Relaxed crystal structures

Mg4SbTe2I (I-42m), relaxed in r2SCAN+rVV10:
{"group": "I-42m", "cell": {"a": 6.457, "c": 13.203}, "sites": [["Sb", "2a", 0, 0, 0], ["I", "2b", 0, 0, 0.5], ["Te", "4d", 0, 0.5, 0.25], ["Mg", "8i", 0.2302, 0.2302, 0.1285]]}

Mg4SbTe2Br (I-42m), relaxed in r2SCAN+rVV10:
{"group": "I-42m", "cell": {"a": 6.327, "c": 13.096}, "sites": [["Sb", "2a", 0, 0, 0], ["Br", "2b", 0, 0, 0.5], ["Te", "4d", 0, 0.5, 0.25], ["Mg", "8i", 0.2415, 0.2415, 0.1241]]}

Mg4AsTe2I (I-42m), relaxed in r2SCAN+rVV10:
{"group": "I-42m", "cell": {"a": 6.373, "c": 12.741}, "sites": [["As", "2a", 0, 0, 0], ["I", "2b", 0, 0, 0.5], ["Te", "4d", 0, 0.5, 0.25], ["Mg", "8i", 0.2172, 0.2172, 0.1233]]}

Mg3As2 (Ia-3), no spin, relaxed in r2SCAN+rVV10:
{"group": "Ia-3", "cell": {"a": 12.332}, "sites": [["As", "8b", 0.25, 0.25, 0.25], ["As", "24d", 0.9777, 0, 0.25], ["Mg", "48e", 0.3859, 0.1452, 0.3794]]}

Mg12SbTe10I (P-42m), relaxed in r2SCAN+rVV10:
{"group": "P-42m", "cell": {"a": 6.442, "c": 19.5}, "sites": [["Sb", "1a", 0, 0, 0], ["I", "1d", 0.5, 0.5, 0], ["Te", "4m", 0, 0.5, 0.1697], ["Te", "2g", 0, 0, 0.335], ["Te", "2h", 0.5, 0.5, 0.3349], ["Te", "2f", 0.5, 0, 0.5], ["Mg", "4n", 0.2301, 0.2301, 0.0873], ["Mg", "4n", 0.25, 0.25, 0.7476], ["Mg", "4n", 0.25, 0.25, 0.4175]]}

Mg12AsTe10Br (P-42m), relaxed in r2SCAN+rVV10:
{"group": "P-42m", "cell": {"a": 6.384, "c": 19.163}, "sites": [["As", "1a", 0, 0, 0], ["Br", "1d", 0.5, 0.5, 0], ["Te", "4m", 0, 0.5, 0.1602], ["Te", "2g", 0, 0, 0.3301], ["Te", "2h", 0.5, 0.5, 0.33], ["Te", "2f", 0.5, 0, 0.5], ["Mg", "4n", 0.2272, 0.2272, 0.0762], ["Mg", "4n", 0.2501, 0.2501, 0.7549], ["Mg", "4n", 0.2499, 0.2499, 0.415]]}

Be4PTe2I (I-42m), relaxed in r2SCAN+rVV10:
{"group": "I-42m", "cell": {"a": 5.544, "c": 10.956}, "sites": [["P", "2a", 0, 0, 0], ["I", "2b", 0, 0, 0.5], ["Te", "4d", 0, 0.5, 0.25], ["Be", "8i", 0.2101, 0.2101, 0.1211]]}

Mg8SbTe6I (Pmn21), relaxed in r2SCAN+rVV10:
{"group": "Pmn2_1", "cell": {"a": 9.116, "b": 15.956, "c": 7.459}, "sites": [["Sb", "2a", 0, 0.0783, 0], ["I", "2a", 0, 0.9143, 0.4976], ["Te", "4b", 0.2518, 0.172, 0.4989], ["Te", "4b", 0.2525, 0.3343, -0.0023], ["Te", "2a", 0, 0.4176, 0.4989], ["Te", "2a", 0, 0.5807, -0.0031], ["Mg", "2a", 0, 0.0952, 0.362], ["Mg", "2a", 0, 0.9166, 0.8949], ["Mg", "4b", 0.2269, 0.17, 0.8719], ["Mg", "4b", 0.2504, 0.3364, 0.3727], ["Mg", "2a", 0, 0.4156, 0.8745], ["Mg", "2a", 0, 0.5819, 0.3714]]}

Mg12SbTe10I (P-4m2), relaxed in r2SCAN+rVV10:
{"group": "P-4m2", "cell": {"a": 4.565, "c": 76.941}, "sites": [["Mg", "1a", 0, 0, 0], ["Mg", "1b", 0.5, 0.5, 0], ["Sb", "2g", 0, 0.5, 0.0221], ["Mg", "2f", 0.5, 0.5, 0.0443], ["Mg", "2e", 0, 0, 0.086], ["Mg", "2f", 0.5, 0.5, 0.1276], ["Mg", "2e", 0, 0, 0.1693], ["Mg", "2f", 0.5, 0.5, 0.211], ["Mg", "2e", 0, 0, 0.2527], ["Mg", "2f", 0.5, 0.5, 0.2944], ["Mg", "2e", 0, 0, 0.3361], ["Mg", "2f", 0.5, 0.5, 0.3778], ["Mg", "2e", 0, 0, 0.4195], ["Mg", "2f", 0.5, 0.5, 0.4611], ["Te", "2g", 0, 0.5, 0.9349], ["Te", "2g", 0, 0.5, 0.1068], ["Te", "2g", 0, 0.5, 0.8515], ["Te", "2g", 0, 0.5, 0.1902], ["Te", "2g", 0, 0.5, 0.7681], ["Te", "2g", 0, 0.5, 0.2736], ["Te", "2g", 0, 0.5, 0.6847], ["Te", "2g", 0, 0.5, 0.357], ["Te", "2g", 0, 0.5, 0.6013], ["Te", "2g", 0, 0.5, 0.4404], ["I", "2g", 0, 0.5, 0.5185]]}

Mg12SbTe10I (Pmm2), relaxed in r2SCAN+rVV10:
{"group": "Pmm2", "cell": {"a": 4.568, "b": 4.602, "c": 38.006}, "sites": [["Mg", "1a", 0, 0, 0], ["Mg", "1d", 0.5, 0.5, -0.0031], ["Sb", "1b", 0, 0.5, 0.0427], ["Mg", "1d", 0.5, 0.5, 0.0875], ["Mg", "1a", 0, 0, 0.1713], ["Mg", "1d", 0.5, 0.5, 0.2552], ["Mg", "1a", 0, 0, 0.339], ["Mg", "1d", 0.5, 0.5, 0.4229], ["Mg", "1a", 0, 0, 0.5068], ["Mg", "1d", 0.5, 0.5, 0.5907], ["Mg", "1a", 0, 0, 0.6746], ["Mg", "1d", 0.5, 0.5, 0.7585], ["Mg", "1a", 0, 0, 0.8421], ["Te", "1c", 0.5, 0, 0.1291], ["Te", "1b", 0, 0.5, 0.213], ["Te", "1c", 0.5, 0, 0.2969], ["Te", "1b", 0, 0.5, 0.3808], ["Te", "1c", 0.5, 0, 0.4646], ["Te", "1b", 0, 0.5, 0.5485], ["Te", "1c", 0.5, 0, 0.6324], ["Te", "1b", 0, 0.5, 0.7163], ["Te", "1c", 0.5, 0, 0.8002], ["I", "1b", 0, 0.5, 0.8828], ["Te", "1c", 0.5, 0, 0.9555]]}
